Relaxed structures: Fm-3m ScSe(100) on F-43m TiPtSn(100)

5 cells of ScSe(100) on 4 of TiPtSn(100), with [031] along [01-1]; the film is strained by +1.3% and +1.3% in the plane and −0.2% along its normal. The learned potential PET-MAD placed the film on the substrate, for up to three pairs of terminations. DFT then relaxed up to 6 Å on each side of the interface, with the rest of the substrate held and the rest of the film rigid, and the same atoms of each slab alone.

The interface (32 Pt, 25 Sc, 25 Se, 32 Sn and 32 Ti atoms), relaxed in r2SCAN+rVV10:
146
Lattice="0 8.7377 0 -8.7377 0 0 0 0 50.4" pbc="T T F"
Pt -4.374 2.181 6.681
Pt -0.005 6.55 6.681
Sn -0.004 0.301 7.646
Sn -0.006 4.059 7.644
Sn -4.373 4.67 7.646
Sn -4.375 8.428 7.644
Ti -6.458 2.185 7.975
Ti -2.291 2.183 7.978
Ti -6.66 6.552 7.978
Ti -2.089 6.554 7.975
Pt -6.556 4.365 9.373
Pt -2.188 4.367 9.375
Pt -6.557 8.736 9.375
Pt -2.188 8.734 9.373
Ti -4.369 0 10.882
Ti 0 0.002 10.883
Sn -6.553 2.183 10.945
Sn -2.183 2.182 10.944
Ti -4.369 4.371 10.883
Ti 0 4.369 10.882
Sn -6.552 6.551 10.944
Sn -2.184 6.551 10.945
Pt -4.369 2.184 12.455
Pt 0 2.184 12.455
Pt -4.369 6.553 12.455
Pt 0 6.553 12.455
Sn -4.369 0 14
Sn 0 0 14
Ti -6.553 2.184 14
Ti -2.184 2.184 14
Sn -4.369 4.369 14
Sn 0 4.369 14
Ti -6.553 6.553 14
Ti -2.184 6.553 14
Pt -6.553 0 15.544
Pt -2.184 0 15.544
Pt -6.553 4.369 15.544
Pt -2.184 4.369 15.544
Ti -4.369 0 17.089
Ti 0 0 17.089
Sn -6.553 2.184 17.089
Sn -2.184 2.184 17.089
Ti -4.369 4.369 17.089
Ti 0 4.369 17.089
Sn -6.553 6.553 17.089
Sn -2.184 6.553 17.089
Pt -4.369 2.184 18.634
Pt 0 2.184 18.634
Pt -4.369 6.553 18.634
Pt 0 6.553 18.634
Sn -4.369 0 20.178
Sn 0 0 20.178
Ti -6.553 2.184 20.178
Ti -2.184 2.184 20.178
Sn -4.369 4.369 20.178
Sn 0 4.369 20.178
Ti -6.553 6.553 20.178
Ti -2.184 6.553 20.178
Pt -6.553 0 21.723
Pt -2.184 0 21.723
Pt -6.553 4.369 21.723
Pt -2.184 4.369 21.723
Ti -4.369 0 23.267
Ti 0 0 23.267
Sn -6.553 2.184 23.267
Sn -2.184 2.184 23.267
Ti -4.369 4.369 23.267
Ti 0 4.369 23.267
Sn -6.553 6.553 23.267
Sn -2.184 6.553 23.267
Pt -4.369 2.184 24.812
Pt 0 2.184 24.812
Pt -4.369 6.553 24.812
Pt 0 6.553 24.812
Sn -4.346 0.002 26.326
Sn 0 0.001 26.324
Sn -4.357 4.369 26.338
Sn -0.011 4.369 26.338
Ti -6.551 2.203 26.355
Ti -2.17 2.174 26.378
Ti -2.183 6.539 26.393
Ti -6.553 6.569 26.36
Pt -6.543 0.049 27.85
Pt -6.562 4.376 27.861
Pt -2.179 4.373 27.911
Pt -2.163 8.703 27.899
Ti -8.726 0.153 29.319
Ti -4.362 8.638 29.318
Ti -8.734 4.299 29.379
Ti -4.372 4.377 29.354
Sn -6.811 6.596 29.424
Sn -6.272 2.215 29.522
Sn -2.389 2.155 29.547
Sn -1.998 6.542 29.615
Pt -4.48 6.551 30.743
Pt -8.663 2.218 30.769
Sc -8.555 6.811 31.762
Sc -6.639 3.2 32.581
Se -0.524 4.273 32.653
Sc -3.125 5.207 32.698
Sc -4.856 8.526 32.724
Se -7.524 0.551 32.751
Sc -1.533 1.613 32.84
Se -4.042 2.502 32.753
Se -5.921 5.861 32.816
Se -2.161 7.779 32.899
Sc -3.995 2.459 35.439
Se -6.627 3.318 35.416
Sc -0.502 4.216 35.414
Se -3.113 5.095 35.45
Sc -7.516 0.702 35.455
Se -1.371 1.626 35.51
Sc -5.71 5.949 35.471
Se -8.351 6.822 35.47
Sc -2.238 7.756 35.507
Se -4.874 8.581 35.458
Se -7.489 0.713 38.198
Sc -1.373 1.587 38.198
Se -3.994 2.461 38.198
Sc -6.615 3.335 38.198
Se -0.499 4.208 38.198
Sc -3.12 5.082 38.198
Se -5.742 5.956 38.198
Sc -8.363 6.83 38.198
Se -2.247 7.704 38.198
Sc -4.868 8.577 38.198
Se -1.374 1.578 40.841
Se -6.616 3.326 40.841
Se -3.121 5.073 40.841
Se -8.364 6.821 40.841
Se -4.869 8.568 40.841
Sc -7.487 0.704 40.968
Sc -3.992 2.451 40.968
Sc -0.497 4.199 40.968
Sc -5.74 5.947 40.968
Sc -2.245 7.694 40.968
Sc -1.368 1.581 43.404
Sc -6.611 3.328 43.404
Sc -3.116 5.075 43.404
Sc -8.359 6.823 43.404
Sc -4.864 8.571 43.404
Se -7.486 0.706 43.739
Se -3.991 2.453 43.739
Se -0.496 4.201 43.739
Se -5.739 5.948 43.739
Se -2.244 7.696 43.739

The strained slab of Fm-3m ScSe(100) alone (25 Sc and 25 Se atoms), relaxed in r2SCAN+rVV10:
50
Lattice="0 8.7377 0 -8.7377 0 0 0 0 25.6" pbc="T T F"
Se -7.457 0.736 7.156
Se -3.962 2.483 7.156
Se -0.467 4.231 7.156
Se -5.71 5.978 7.156
Se -2.215 7.726 7.156
Sc -1.341 1.609 7.582
Sc -6.584 3.357 7.582
Sc -3.088 5.104 7.582
Sc -8.331 6.852 7.582
Sc -4.836 8.6 7.582
Sc -7.458 0.736 9.933
Sc -3.963 2.483 9.933
Sc -0.468 4.231 9.933
Sc -5.711 5.978 9.933
Sc -2.215 7.726 9.933
Se -1.342 1.61 10.154
Se -6.585 3.357 10.154
Se -3.09 5.105 10.154
Se -8.332 6.852 10.154
Se -4.837 8.6 10.154
Se -7.459 0.74 12.807
Sc -1.342 1.614 12.807
Se -3.964 2.488 12.807
Sc -6.585 3.362 12.807
Se -0.469 4.235 12.807
Sc -3.09 5.109 12.807
Se -5.711 5.983 12.807
Sc -8.333 6.857 12.807
Se -2.216 7.73 12.807
Sc -4.838 8.604 12.807
Se -1.343 1.605 15.45
Se -6.586 3.353 15.45
Se -3.091 5.1 15.45
Se -8.333 6.848 15.45
Se -4.838 8.595 15.45
Sc -7.457 0.731 15.577
Sc -3.962 2.478 15.577
Sc -0.467 4.226 15.577
Sc -5.709 5.974 15.577
Sc -2.214 7.721 15.577
Sc -1.338 1.607 18.012
Sc -6.581 3.355 18.012
Sc -3.086 5.103 18.012
Sc -8.328 6.85 18.012
Sc -4.833 8.598 18.012
Se -7.456 0.732 18.348
Se -3.961 2.48 18.348
Se -0.466 4.228 18.348
Se -5.708 5.975 18.348
Se -2.213 7.723 18.348
